Relaxed point defects in InSnS2Cl (Pnma)

Each is one defect in a periodic cell, named by the atoms that it adds and removes. Nearby atoms may have rearranged, and its site needn't be the most stable one. Unless it was free, the lattice is the bulk crystal's, which may come from another functional.

Sn in place of one Cl atom (Cl11In12S24Sn13, charge -1), loosely relaxed in r2SCAN+rVV10:
60
Lattice="8.9585 3.8782 0 0 11.6345 0 0 -3.8782 13.9436" pbc="T T T"
S 5.975 4.935 0.096
S 5.93 12.685 0.137
In 1.236 4.99 0.712
In 1.305 8.825 0.77
In 1.286 1.236 0.967
S 8.672 7.019 1.534
S 8.788 10.781 1.595
Sn 4.547 2.852 1.688
S 8.863 14.607 1.679
Sn 4.914 6.935 1.76
Sn 4.925 10.804 2.044
Cl 2.752 4.917 2.777
Cl 2.825 8.787 2.869
Sn 2.812 0.857 3.418
Cl 7.278 4.804 4.119
Cl 7.159 12.515 4.127
Cl 7.308 8.723 4.218
Sn 0.304 -0.997 5.028
Sn 0.199 6.737 5.028
Sn 0.301 2.784 5.051
S 4.212 2.686 5.262
S 4.324 6.698 5.337
S 4.355 10.497 5.451
In 5.708 4.753 6.182
In 5.735 0.847 6.281
In 5.761 8.583 6.328
S 1.401 4.799 6.798
S 1.338 0.88 6.85
S 1.427 8.702 6.854
S 7.42 2.855 7.05
S 7.489 6.701 7.096
S 7.525 10.621 7.11
In 3.125 2.806 7.635
In 3.172 6.701 7.642
In 3.187 10.54 7.743
S 4.547 0.905 8.548
S 4.574 4.722 8.468
S 4.589 8.601 8.618
Sn 8.673 8.646 8.836
Sn 8.663 12.546 8.844
Sn 8.55 4.763 8.853
Cl 1.617 2.888 9.73
Cl 1.622 6.738 9.743
Cl 1.636 -0.994 9.812
Cl 6.468 2.881 10.861
Cl 6.197 6.845 11.11
Cl 6.189 10.728 11.152
Sn 4.324 1.074 12.023
Sn 4.122 8.723 12.147
Sn 4.135 4.938 12.151
S 0.252 1.133 12.3
S 0.169 4.966 12.388
S 0.306 -2.859 12.488
In 7.793 3.011 13.047
In 7.715 6.873 13.193
In 7.746 10.793 13.3
S 3.04 -0.764 13.562
S 3.068 3.014 13.844
S 6.02 4.771 13.863
S 3.192 6.794 13.917

Sn in place of one Cl atom (Cl11In12S24Sn13, charge -3), loosely relaxed in r2SCAN+rVV10:
60
Lattice="8.9585 3.8782 0 0 11.6345 0 0 -3.8782 13.9436" pbc="T T T"
S 5.787 12.568 0.225
In 1.168 4.84 0.74
In 1.163 8.704 0.743
In 1.018 0.964 0.93
S 8.553 6.905 1.518
S 8.71 10.647 1.603
Sn 4.982 6.827 1.691
S 8.586 14.395 1.652
Sn 4.559 10.613 2.135
Sn 4.549 2.946 2.195
Cl 2.604 4.92 2.919
Cl 2.591 8.63 2.942
Sn 2.66 0.946 3.115
Cl 7.126 12.506 4.089
Cl 7.598 4.853 4.177
Cl 7.348 8.817 4.212
Sn 0.658 -0.886 4.634
Sn 0.696 2.73 4.754
Sn 0.201 6.806 5.023
S 4.468 3.007 5.37
S 4.465 6.767 5.352
S 4.412 10.618 5.415
In 5.797 0.997 6.259
In 5.902 4.899 6.336
In 5.834 8.681 6.303
S 1.493 0.994 6.756
S 1.522 4.921 6.813
S 1.562 8.727 6.865
S 7.624 2.894 7.066
S 7.618 6.798 7.086
S 7.566 10.709 7.111
In 3.236 2.969 7.658
In 3.238 6.807 7.655
In 3.246 10.626 7.701
S 4.61 0.992 8.523
S 4.656 4.875 8.574
S 4.69 8.719 8.594
Sn 8.632 4.847 8.706
Sn 8.784 8.73 8.802
Sn 8.731 12.679 8.77
Cl 1.702 2.954 9.746
Cl 1.736 -0.928 9.811
Cl 1.76 6.753 9.831
Cl 6.486 2.871 10.763
Cl 6.012 6.779 11.161
Cl 6.044 10.673 11.164
Sn 4.102 0.996 12.128
Sn 4.082 4.805 12.079
S 0.179 1.075 12.323
Sn 3.95 8.7 12.33
S 0.018 4.83 12.372
S 0.217 -3.017 12.47
In 7.728 2.916 12.957
In 7.539 6.782 13.253
In 7.536 10.631 13.255
S 3.072 -0.774 13.846
S 5.941 4.684 13.841
S 3.053 6.559 13.837
S 5.977 1.134 13.895
S 2.989 2.914 13.905

Sn in place of one Cl atom (Cl11In12S24Sn13, charge +2, atomic moments summing to 0.6 μB), loosely relaxed in r2SCAN+rVV10:
60
Lattice="8.9585 3.8782 0 0 11.6345 0 0 -3.8782 13.9436" pbc="T T T"
S 6.048 12.604 0.032
S 5.997 4.802 0.138
S 6.002 8.77 0.111
In 1.337 0.967 0.567
In 1.357 4.847 0.74
In 1.362 8.722 0.724
S 8.954 6.751 1.625
S 8.901 10.672 1.591
S 8.956 14.574 1.592
Sn 4.946 2.83 1.763
Sn 4.963 10.715 1.751
Sn 4.804 6.78 1.9
Cl 2.95 4.78 2.784
Cl 2.947 8.799 2.778
Sn 2.979 0.963 3.907
Cl 7.177 4.844 4.107
Cl 7.166 8.749 4.064
Cl 7.192 12.621 4.154
Sn 0.134 6.786 4.988
Sn 0.117 -0.971 5.081
Sn 0.184 2.901 5.12
S 4.269 6.788 5.301
S 4.216 10.794 5.345
S 4.213 2.777 5.354
In 5.719 4.915 6.24
In 5.731 8.659 6.226
In 5.765 0.967 6.414
S 1.347 4.847 6.817
S 1.325 8.758 6.794
S 1.278 0.982 6.868
S 7.398 10.621 7.015
S 7.366 2.952 7.084
S 7.434 6.788 7.111
In 3.1 6.798 7.593
In 3.062 2.893 7.71
In 3.069 10.692 7.692
S 4.504 4.832 8.48
S 4.517 8.761 8.462
S 4.482 0.974 8.622
Sn 8.562 4.862 8.924
Sn 8.62 8.744 8.861
Sn 8.677 12.599 8.879
Cl 1.597 6.825 9.725
Cl 1.545 -0.995 9.777
Cl 1.534 2.916 9.795
Cl 6.254 6.769 11.077
Cl 6.225 10.677 11.083
Cl 6.158 2.904 11.167
Sn 4.303 8.721 11.983
Sn 4.279 0.954 12.077
Sn 4.268 4.851 12.074
S 0.158 -2.889 12.269
S 0.271 4.86 12.33
S 0.246 0.926 12.355
In 7.843 6.777 13.163
In 7.805 10.66 13.178
In 7.768 2.914 13.256
S 3.126 -1.063 13.833
S 3.125 2.906 13.82
S 3.135 6.857 13.821

Sn in place of one Cl atom (Cl11In12S24Sn13, charge +4, atomic moments summing to 0.7 μB), loosely relaxed in r2SCAN+rVV10:
60
Lattice="8.9585 3.8782 0 0 11.6345 0 0 -3.8782 13.9436" pbc="T T T"
S 5.871 8.856 0.087
S 5.876 4.801 0.2
In 1.231 1.034 0.47
In 1.245 8.703 0.634
In 1.28 4.885 0.727
Sn 4.806 10.785 1.391
S 8.78 10.691 1.542
S 8.837 6.79 1.571
S 8.937 14.611 1.556
Sn 4.787 2.95 1.807
Sn 4.785 6.777 1.87
Cl 2.915 4.847 2.782
Cl 2.643 8.761 2.953
Sn 2.674 11.276 3.643
Cl 7.293 8.683 4.148
Cl 7.387 4.75 4.238
Cl 7.424 12.762 4.226
Sn 0.219 6.759 5.054
Sn 0.269 2.932 5.165
Sn 0.152 -0.966 5.429
S 4.332 2.845 5.383
S 4.354 6.801 5.378
S 4.334 10.667 5.425
In 5.719 4.843 6.241
In 5.792 1.013 6.347
In 5.846 8.623 6.313
S 1.396 8.771 6.846
S 1.401 0.938 6.942
S 1.43 4.867 6.86
S 7.439 10.663 7.039
S 7.542 6.75 7.157
S 7.458 2.929 7.28
In 3.211 2.929 7.71
In 3.223 6.764 7.687
In 3.181 10.684 7.814
S 4.587 0.985 8.626
S 4.625 4.843 8.58
S 4.594 8.737 8.57
Sn 8.705 8.743 8.891
Sn 8.709 12.55 8.927
Sn 8.69 4.893 9.018
Cl 1.644 2.938 9.813
Cl 1.715 6.813 9.798
Cl 1.622 -1.01 9.863
Cl 6.126 6.782 11.043
Cl 6.105 10.718 11.126
Cl 6.069 2.889 11.224
Sn 4.275 8.751 11.799
Sn 4.17 4.845 11.91
Sn 4.16 0.979 12.059
S 0.034 -2.855 12.203
S 0.171 0.971 12.304
S 0.131 4.897 12.259
In 7.759 6.804 13.107
In 7.724 2.964 13.208
In 7.733 10.705 13.169
S 2.96 6.825 13.615
S 3.01 -1.047 13.836
S 3.042 2.965 13.837
S 5.941 8.719 13.942

Sn in place of one Cl atom (Cl11In12S24Sn13, charge -2, atomic moments summing to 0.6 μB), loosely relaxed in r2SCAN+rVV10:
60
Lattice="8.9585 3.8782 0 0 11.6345 0 0 -3.8782 13.9436" pbc="T T T"
S 5.917 8.617 0.006
S 5.798 12.539 0.15
In 1.206 4.802 0.747
In 1.163 8.672 0.726
In 1.101 0.879 0.956
S 8.632 6.851 1.555
S 8.729 10.617 1.593
S 8.572 14.368 1.598
Sn 4.857 6.76 1.755
Sn 4.587 10.739 1.833
Sn 4.708 2.828 2.103
Cl 2.71 4.857 2.879
Cl 2.649 8.665 2.851
Sn 2.675 0.976 3.232
Cl 7.2 12.549 4.129
Cl 7.492 4.856 4.179
Cl 7.304 8.807 4.164
Sn 0.502 -0.846 4.869
Sn 0.457 2.862 5.004
Sn 0.224 6.837 5.014
S 4.418 6.799 5.345
S 4.445 2.996 5.388
S 4.368 10.686 5.391
In 5.795 1.008 6.274
In 5.85 4.91 6.302
In 5.789 8.736 6.253
S 1.452 1.007 6.815
S 1.501 4.895 6.822
S 1.53 8.734 6.848
S 7.612 2.917 7.095
S 7.583 6.804 7.078
S 7.56 10.698 7.086
In 3.253 2.982 7.688
In 3.245 6.834 7.656
In 3.247 10.664 7.694
S 4.618 1.005 8.546
S 4.658 4.909 8.572
S 4.685 8.751 8.569
Sn 8.628 4.853 8.795
Sn 8.764 8.752 8.83
Sn 8.725 12.668 8.791
Cl 1.7 -0.931 9.78
Cl 1.697 2.952 9.757
Cl 1.74 6.762 9.8
Cl 6.427 2.911 10.86
Cl 6.04 6.759 11.14
Cl 6.107 10.652 11.146
Sn 4.179 4.761 12.04
Sn 4.134 0.955 12.146
Sn 3.965 8.721 12.221
S 0.184 1.008 12.332
S 0.047 4.793 12.34
S 0.269 -2.98 12.465
In 7.73 2.887 13.06
In 7.592 6.735 13.223
In 7.64 10.662 13.191
S 3.014 6.582 13.701
S 3.112 -0.853 13.864
S 5.993 1.104 13.921
S 2.987 2.876 13.868

Sn in place of one S atom (Cl12In12S23Sn13, charge -2), loosely relaxed in r2SCAN+rVV10:
60
Lattice="8.9585 3.8782 0 0 11.6345 0 0 -3.8782 13.9436" pbc="T T T"
S 5.952 4.83 0.131
S 5.956 8.694 0.196
S 5.967 12.628 0.183
In 1.32 0.944 0.695
In 1.324 8.752 0.719
In 1.275 4.834 0.758
S 8.86 6.748 1.611
S 8.882 10.685 1.619
S 8.88 14.551 1.632
Sn 4.85 6.778 1.921
Sn 4.785 2.889 1.973
Sn 4.927 10.626 2.339
Cl 2.85 1.015 2.842
Cl 2.818 4.816 2.819
Cl 2.915 8.689 2.824
Cl 6.761 8.74 3.719
Cl 7.056 12.527 3.871
Cl 7.344 4.922 4.093
Sn 0.425 -1.08 5.049
Sn 0.205 3.051 4.977
Sn 0.416 6.691 5.16
S 4.311 10.66 5.227
S 4.427 2.989 5.262
S 4.223 6.734 5.381
In 5.759 0.982 6.08
In 5.661 8.707 6.126
In 5.797 4.885 6.205
Sn 1.336 1.081 6.825
S 1.377 8.585 6.779
S 1.449 4.945 6.884
S 7.454 10.592 6.912
S 7.542 2.826 6.951
S 7.407 6.937 6.952
In 3.327 2.851 7.672
In 3.189 10.748 7.674
In 3.222 6.751 7.757
S 4.871 0.914 8.501
S 4.541 8.784 8.512
S 4.681 4.806 8.552
Sn 8.491 12.586 8.675
Sn 8.683 8.734 8.816
Sn 8.619 4.843 9.138
Cl 1.462 -1.009 9.828
Cl 1.681 6.763 9.829
Cl 1.541 2.958 9.918
Cl 6.142 2.863 11.17
Cl 6.148 6.814 11.198
Cl 6.164 10.646 11.153
Sn 4.245 0.962 12.089
Sn 4.174 4.872 12.206
Sn 4.215 8.7 12.178
S 0.14 -2.931 12.363
S 0.147 0.971 12.408
S 0.164 4.855 12.376
In 7.699 2.894 13.253
In 7.707 6.812 13.286
In 7.694 10.642 13.274
S 3.084 2.889 13.841
S 3.081 -0.975 13.859
S 3.121 6.776 13.911

Sn in place of one S atom (Cl12In12S23Sn13, charge -1, atomic moments summing to 0.6 μB), relaxed in r2SCAN+rVV10:
60
Lattice="8.9585 3.8782 0 0 11.6345 0 0 -3.8782 13.9436" pbc="T T T"
S 5.964 4.831 0.121
S 5.976 8.696 0.175
S 5.972 12.628 0.167
In 1.327 0.945 0.682
In 1.334 4.841 0.741
In 1.33 8.735 0.705
S 8.887 6.772 1.584
S 8.898 10.658 1.6
S 8.886 14.544 1.613
Sn 4.801 2.901 1.938
Sn 4.843 6.775 1.902
Sn 4.818 10.646 2.218
Cl 2.861 0.995 2.828
Cl 2.843 4.821 2.812
Cl 2.898 8.701 2.825
Cl 6.837 8.75 3.81
Cl 7.058 12.514 3.92
Cl 7.303 4.891 4.081
Sn 0.121 3.039 4.93
Sn 0.254 -1.078 4.97
Sn 0.383 6.712 5.17
S 4.351 2.989 5.306
S 4.314 10.666 5.267
S 4.202 6.704 5.383
In 5.712 1.015 6.106
In 5.634 8.669 6.121
In 5.77 4.869 6.271
Sn 1.348 1.039 6.729
S 1.37 8.621 6.78
S 1.421 4.918 6.883
S 7.496 2.851 6.96
S 7.405 6.904 6.958
S 7.443 10.6 6.99
In 3.257 2.888 7.713
In 3.168 6.763 7.745
In 3.183 10.702 7.668
S 4.777 0.937 8.509
S 4.544 8.761 8.521
S 4.615 4.83 8.589
Sn 8.568 8.765 8.735
Sn 8.503 12.593 8.67
Sn 8.949 4.895 9.473
Cl 1.588 6.787 9.795
Cl 1.62 -0.981 9.952
Cl 1.732 2.904 10.038
Cl 6.186 2.887 11.125
Cl 6.176 10.646 11.129
Cl 6.194 6.788 11.16
Sn 4.285 0.954 12.046
Sn 4.237 8.693 12.148
Sn 4.221 4.867 12.165
S 0.151 -2.927 12.352
S 0.129 0.975 12.37
S 0.174 4.845 12.364
In 7.716 10.642 13.249
In 7.696 2.88 13.251
In 7.697 6.827 13.292
S 3.095 -0.979 13.829
S 3.096 2.893 13.823
S 3.124 6.774 13.894

Sn in place of one S atom (Cl12In12S23Sn13, charge -3, atomic moments summing to 0.6 μB), loosely relaxed in r2SCAN+rVV10:
60
Lattice="8.9585 3.8782 0 0 11.6345 0 0 -3.8782 13.9436" pbc="T T T"
S 5.939 4.838 0.127
S 5.961 8.654 0.143
S 5.945 12.656 0.168
In 1.309 0.936 0.692
In 1.315 8.757 0.708
In 1.253 4.828 0.764
S 8.838 6.741 1.608
S 8.866 10.686 1.624
S 8.869 14.548 1.63
Sn 4.824 6.802 1.862
Sn 4.772 2.87 1.95
Sn 5.067 10.641 2.68
Cl 2.836 1.025 2.829
Cl 2.797 4.846 2.816
Cl 2.869 8.647 2.809
Cl 6.766 8.764 3.719
Cl 6.84 12.499 3.696
Cl 7.315 4.952 4.107
Sn 0.32 3.154 5.048
Sn 0.558 6.749 5.146
Sn 0.558 10.371 5.058
S 4.371 2.992 5.238
S 4.267 10.654 5.238
S 4.22 6.771 5.419
In 5.719 1.003 6.063
In 5.783 4.872 6.134
In 5.68 8.726 6.159
Sn 1.342 0.996 6.768
S 7.555 2.74 6.85
S 7.48 10.642 6.782
S 1.485 4.954 6.901
S 1.458 8.581 6.888
S 7.456 6.97 6.963
In 3.32 2.834 7.69
In 3.317 6.761 7.843
In 3.212 10.756 7.898
S 4.988 0.953 8.516
S 4.774 4.788 8.519
S 4.688 8.775 8.558
Sn 8.4 12.584 8.651
Sn 8.631 8.779 8.763
Sn 8.557 4.863 9.066
Cl 1.341 -0.999 9.918
Cl 1.349 2.958 9.87
Cl 1.811 6.729 9.888
Cl 6.185 2.824 11.128
Cl 6.18 10.69 11.139
Cl 6.13 6.811 11.199
Sn 4.27 0.959 12.078
Sn 4.161 4.881 12.191
Sn 4.169 8.679 12.196
S 0.122 -2.942 12.371
S 0.144 0.994 12.415
S 0.135 4.834 12.377
In 7.696 2.907 13.236
In 7.668 6.804 13.309
In 7.679 10.631 13.274
S 3.051 -0.967 13.843
S 3.058 2.887 13.819
S 3.077 6.767 13.812

Sn in place of one In atom (Cl12In11S24Sn13, charge +1), loosely relaxed in r2SCAN+rVV10:
60
Lattice="8.9585 3.8782 0 0 11.6345 0 0 -3.8782 13.9436" pbc="T T T"
S 5.9 4.814 0.107
S 5.889 8.749 0.14
S 5.936 12.615 0.115
Sn 1.287 0.971 0.67
In 1.27 4.862 0.713
In 1.283 8.708 0.708
S 8.847 6.73 1.608
S 8.817 10.668 1.603
S 8.862 14.597 1.6
Sn 4.763 2.91 1.901
Sn 4.73 6.781 1.895
Sn 4.793 10.675 1.893
Cl 2.721 0.975 2.807
Cl 2.814 4.834 2.797
Cl 2.84 8.731 2.784
Cl 7.286 8.724 4.138
Cl 7.293 12.617 4.137
Cl 7.278 4.847 4.158
Sn 0.294 -0.966 5.127
Sn 0.294 2.907 5.134
Sn 0.291 6.784 5.105
S 4.316 2.901 5.368
S 4.318 6.783 5.371
S 4.319 10.668 5.366
In 5.733 0.97 6.232
In 5.727 4.845 6.238
In 5.73 8.725 6.23
S 1.436 0.975 6.867
S 1.437 4.852 6.863
S 1.439 8.731 6.857
S 7.517 2.9 7.09
S 7.513 6.784 7.093
S 7.517 10.665 7.076
In 3.223 2.909 7.708
In 3.228 6.788 7.709
In 3.23 10.669 7.709
S 4.637 0.976 8.575
S 4.634 4.847 8.578
S 4.638 8.731 8.57
Sn 8.668 4.846 8.838
Sn 8.667 8.732 8.834
Sn 8.665 12.602 8.812
Cl 1.672 -0.973 9.792
Cl 1.667 2.907 9.803
Cl 1.675 6.788 9.794
Cl 6.152 6.775 11.133
Cl 6.175 10.68 11.111
Cl 6.095 2.898 11.164
Sn 4.197 0.974 12.021
Sn 4.204 4.848 12.037
Sn 4.265 8.731 12.005
S 0.15 -2.895 12.362
S 0.124 0.947 12.363
S 0.153 4.861 12.356
In 7.704 6.794 13.227
In 7.675 10.65 13.225
In 7.654 2.924 13.254
S 3.014 -1.03 13.847
S 3.053 2.894 13.799
S 3.032 6.848 13.842

In in place of one Cl atom (Cl11In13S24Sn12, charge +2), relaxed in r2SCAN+rVV10:
60
Lattice="8.9585 3.8782 0 0 11.6345 0 0 -3.8782 13.9436" pbc="T T T"
S 6.003 12.61 0.002
S 5.933 8.803 0.134
S 5.925 4.768 0.165
In 1.253 0.971 0.649
In 1.3 4.861 0.741
In 1.308 8.723 0.725
S 8.848 6.788 1.614
S 8.832 10.678 1.566
S 8.858 14.549 1.581
Sn 4.897 2.872 1.706
Sn 4.926 10.697 1.696
Sn 4.753 6.787 1.938
Cl 2.897 4.802 2.786
Cl 2.898 8.783 2.778
In 2.901 0.953 3.878
Cl 7.207 4.834 4.11
Cl 7.212 8.736 4.087
Cl 7.263 12.615 4.162
Sn 0.247 6.786 5.049
Sn 0.147 -1.011 5.07
Sn 0.187 2.951 5.101
S 4.286 6.785 5.326
S 4.289 2.815 5.371
S 4.292 10.744 5.371
In 5.718 4.877 6.216
In 5.732 8.686 6.219
In 5.792 0.962 6.37
S 1.402 0.983 6.818
S 1.393 4.834 6.828
S 1.381 8.752 6.805
S 7.478 10.628 7.042
S 7.451 2.935 7.077
S 7.47 6.781 7.079
In 3.168 6.792 7.646
In 3.162 2.899 7.717
In 3.166 10.683 7.712
S 4.584 4.843 8.513
S 4.588 8.738 8.507
S 4.573 0.977 8.622
Sn 8.643 8.734 8.847
Sn 8.676 12.592 8.844
Sn 8.648 4.857 8.859
Cl 1.628 6.807 9.736
Cl 1.608 -0.982 9.769
Cl 1.615 2.901 9.787
Cl 6.2 6.764 11.08
Cl 6.181 10.685 11.09
Cl 6.092 2.903 11.237
Sn 4.245 8.722 11.967
Sn 4.203 0.952 12.082
Sn 4.184 4.865 12.078
S 0.141 -2.884 12.293
S 0.207 0.943 12.337
S 0.252 4.861 12.311
In 7.802 6.795 13.13
In 7.775 10.655 13.145
In 7.758 2.924 13.23
S 3.039 -1.065 13.838
S 3.091 2.909 13.829
S 3.059 6.869 13.827

In in place of one Cl atom (Cl11In13S24Sn12, charge +4), loosely relaxed in r2SCAN+rVV10:
60
Lattice="8.9585 3.8782 0 0 11.6345 0 0 -3.8782 13.9436" pbc="T T T"
S 5.885 8.849 0.142
S 5.847 4.616 0.233
In 1.137 0.924 0.506
In 1.268 4.877 0.74
In 1.294 8.691 0.704
Sn 4.616 2.794 1.382
Sn 4.681 10.644 1.439
S 8.8 6.759 1.545
S 8.828 10.678 1.601
S 8.887 14.533 1.599
Sn 4.764 6.739 2.009
Cl 2.974 4.674 2.739
Cl 3.018 8.847 2.738
In 4.647 12.611 3.684
Cl 7.23 4.841 4.141
Cl 7.275 8.757 4.123
Cl 7.168 12.643 4.095
Sn 0.191 2.934 5.1
Sn 0.267 6.797 5.113
Sn 0.242 -0.916 5.161
S 4.305 6.812 5.332
S 4.323 2.786 5.451
S 4.322 10.818 5.458
In 5.749 4.908 6.236
In 5.769 8.711 6.214
In 5.853 0.994 6.729
S 1.364 4.894 6.841
S 1.344 0.975 6.927
S 1.415 8.776 6.88
S 7.472 2.958 7.136
S 7.48 6.805 7.112
S 7.481 10.662 7.092
In 3.167 6.811 7.641
In 3.055 2.928 7.76
In 3.06 10.723 7.795
S 4.553 4.83 8.505
S 4.57 8.798 8.501
S 4.429 1.02 8.778
Sn 8.569 4.898 8.934
Sn 8.639 8.76 8.918
Sn 8.785 12.604 8.977
Cl 1.552 2.96 9.838
Cl 1.68 6.808 9.805
Cl 1.596 -0.986 9.913
Cl 6.155 6.741 11.049
Cl 6.108 10.662 11.059
Cl 6.064 2.884 11.309
Sn 4.315 8.689 11.612
Sn 4.139 0.951 12.038
Sn 4.114 4.809 12.01
S 8.938 0.918 12.22
S 0.197 1.013 12.307
S 0.154 4.839 12.31
In 7.837 2.973 13.136
In 7.749 6.785 13.18
In 7.679 10.586 13.204
S 2.846 -1.106 13.636
S 2.921 6.829 13.642
S 3.087 2.888 13.866
S 5.869 8.701 13.89

In in place of one Cl atom (Cl11In13S24Sn12, charge -2), relaxed in r2SCAN+rVV10:
60
Lattice="8.9585 3.8782 0 0 11.6345 0 0 -3.8782 13.9436" pbc="T T T"
In 1.242 4.827 0.82
In 1.179 8.73 0.802
In 1.151 0.932 1.161
S 8.468 14.388 1.53
S 8.598 6.906 1.552
S 8.719 10.649 1.562
Sn 4.981 6.81 1.685
Sn 4.874 10.846 1.803
Sn 5.012 2.609 1.872
Cl 2.754 4.756 2.86
Cl 2.61 8.881 2.898
In 2.815 0.942 3.503
Cl 7.171 12.544 4.145
Cl 7.379 4.845 4.168
Cl 7.252 8.806 4.16
Sn 0.415 -0.856 5.031
Sn 0.385 2.831 5.029
Sn 0.182 6.809 4.995
S 4.32 6.801 5.323
S 4.345 2.911 5.367
S 4.299 10.694 5.395
In 5.741 4.89 6.239
In 5.753 0.979 6.304
In 5.727 8.711 6.251
S 1.433 4.87 6.807
S 1.451 8.746 6.839
S 1.343 0.988 6.862
S 7.514 2.91 7.125
S 7.493 6.783 7.084
S 7.51 10.682 7.075
In 3.193 6.816 7.642
In 3.189 2.961 7.686
In 3.181 10.643 7.718
S 4.607 4.884 8.541
S 4.542 0.986 8.561
S 4.627 8.737 8.573
Sn 8.502 4.845 8.849
Sn 8.69 8.715 8.821
Sn 8.659 12.643 8.826
Cl 1.636 2.942 9.738
Cl 1.614 -0.947 9.776
Cl 1.675 6.765 9.757
Cl 6.479 2.889 10.844
Cl 6.19 6.729 11.073
Cl 6.218 10.707 11.127
Sn 4.174 4.824 12.077
Sn 4.177 0.949 12.167
Sn 3.721 8.705 12.248
S 0.34 1.003 12.347
S 0.223 4.815 12.33
S 0.423 -2.905 12.471
In 7.813 2.911 13.033
In 7.734 6.744 13.109
In 7.833 10.722 13.058
S 3.095 6.625 13.808
S 3.177 -0.898 13.886
S 6.043 1.109 13.925
S 3.04 2.913 13.886
S 6.01 4.745 13.867
S 5.846 8.641 13.933

In in place of one Cl atom (Cl11In13S24Sn12, charge -4), loosely relaxed in r2SCAN+rVV10:
60
Lattice="8.9585 3.8782 0 0 11.6345 0 0 -3.8782 13.9436" pbc="T T T"
S 3.066 6.923 0.139
S 5.835 12.577 0.211
In 1.123 8.677 0.705
In 1.228 4.847 0.781
In 1.146 0.954 0.896
S 8.611 6.91 1.495
S 8.686 10.625 1.564
S 8.601 14.381 1.661
Sn 5.158 7.359 1.855
Sn 4.679 2.906 2.141
Sn 4.291 10.34 2.235
Cl 2.634 4.87 2.928
In 2.77 0.973 3.134
Cl 2.307 8.631 3.152
Cl 7.063 12.451 4.074
Cl 7.511 4.883 4.157
Cl 7.302 8.79 4.196
Sn 0.582 -0.929 4.264
Sn 0.709 2.588 4.788
Sn 0.198 6.778 5.059
S 4.45 2.999 5.386
S 4.438 6.773 5.355
S 4.372 10.638 5.409
In 5.792 1.009 6.276
In 5.875 4.892 6.345
In 5.807 8.686 6.309
S 1.493 1.045 6.844
S 1.497 4.915 6.814
S 1.514 8.691 6.84
S 7.606 2.903 7.116
S 7.575 6.795 7.103
S 7.515 10.682 7.102
In 3.213 2.941 7.684
In 3.192 6.81 7.653
In 3.169 10.637 7.663
S 4.593 0.963 8.533
S 4.62 4.875 8.575
S 4.625 8.738 8.578
Sn 8.582 4.856 8.75
Sn 8.783 8.733 8.812
Sn 8.696 12.688 8.773
Cl 1.678 -0.953 9.798
Cl 1.688 3.006 9.793
Cl 1.773 6.72 9.852
Cl 6.672 2.846 10.676
Cl 6.05 6.819 11.099
Cl 5.972 10.679 11.106
Sn 3.992 4.703 12.104
Sn 4.198 1.082 12.231
S 0.297 1.082 12.336
Sn 4.038 8.712 12.316
S 0.27 -3.07 12.432
S 0.006 4.878 12.353
In 7.837 2.875 12.932
In 7.58 6.769 13.179
In 7.478 10.686 13.222
S 6.044 4.667 13.665
S 3.158 -0.737 13.825
S 3.059 6.494 13.824
S 6.066 1.137 13.938

In in place of one Cl atom (Cl11In13S24Sn12, charge +1, atomic moments summing to 0.5 μB), relaxed in r2SCAN+rVV10:
60
Lattice="8.9585 3.8782 0 0 11.6345 0 0 -3.8782 13.9436" pbc="T T T"
S 6.001 12.611 0.033
S 5.965 4.811 0.13
S 5.972 8.753 0.098
In 1.339 0.973 0.658
In 1.31 4.852 0.739
In 1.322 8.721 0.715
S 8.9 6.773 1.625
S 8.852 10.675 1.583
S 8.91 14.558 1.597
Sn 4.856 2.773 1.781
Sn 4.878 10.785 1.766
Sn 4.78 6.789 1.884
Cl 2.896 4.795 2.785
Cl 2.892 8.784 2.78
In 2.8 0.95 3.791
Cl 7.235 4.838 4.13
Cl 7.199 8.748 4.085
Cl 7.223 12.615 4.148
Sn 0.213 6.786 5.04
Sn 0.181 -0.963 5.078
Sn 0.21 2.896 5.114
S 4.282 6.78 5.328
S 4.259 2.82 5.358
S 4.257 10.749 5.352
In 5.705 4.865 6.224
In 5.714 8.699 6.204
In 5.76 0.967 6.34
S 1.388 4.851 6.826
S 1.38 8.745 6.807
S 1.342 0.985 6.864
S 7.455 10.64 7.036
S 7.429 2.93 7.101
S 7.445 6.783 7.109
In 3.159 6.797 7.646
In 3.138 2.902 7.707
In 3.14 10.68 7.694
S 4.563 4.844 8.514
S 4.58 8.748 8.498
S 4.544 0.972 8.599
Sn 8.638 8.734 8.839
Sn 8.679 12.6 8.847
Sn 8.586 4.857 8.88
Cl 1.634 6.809 9.749
Cl 1.597 -0.989 9.77
Cl 1.594 2.922 9.786
Cl 6.19 2.892 11.129
Cl 6.209 6.781 11.086
Cl 6.203 10.677 11.098
Sn 4.249 8.728 11.983
Sn 4.257 0.962 12.081
Sn 4.25 4.843 12.075
S 0.177 -2.885 12.316
S 0.215 0.937 12.35
S 0.221 4.859 12.33
In 7.739 2.908 13.24
In 7.793 6.771 13.164
In 7.78 10.683 13.187
S 3.087 -1.029 13.804
S 3.092 2.907 13.818
S 3.101 6.826 13.79
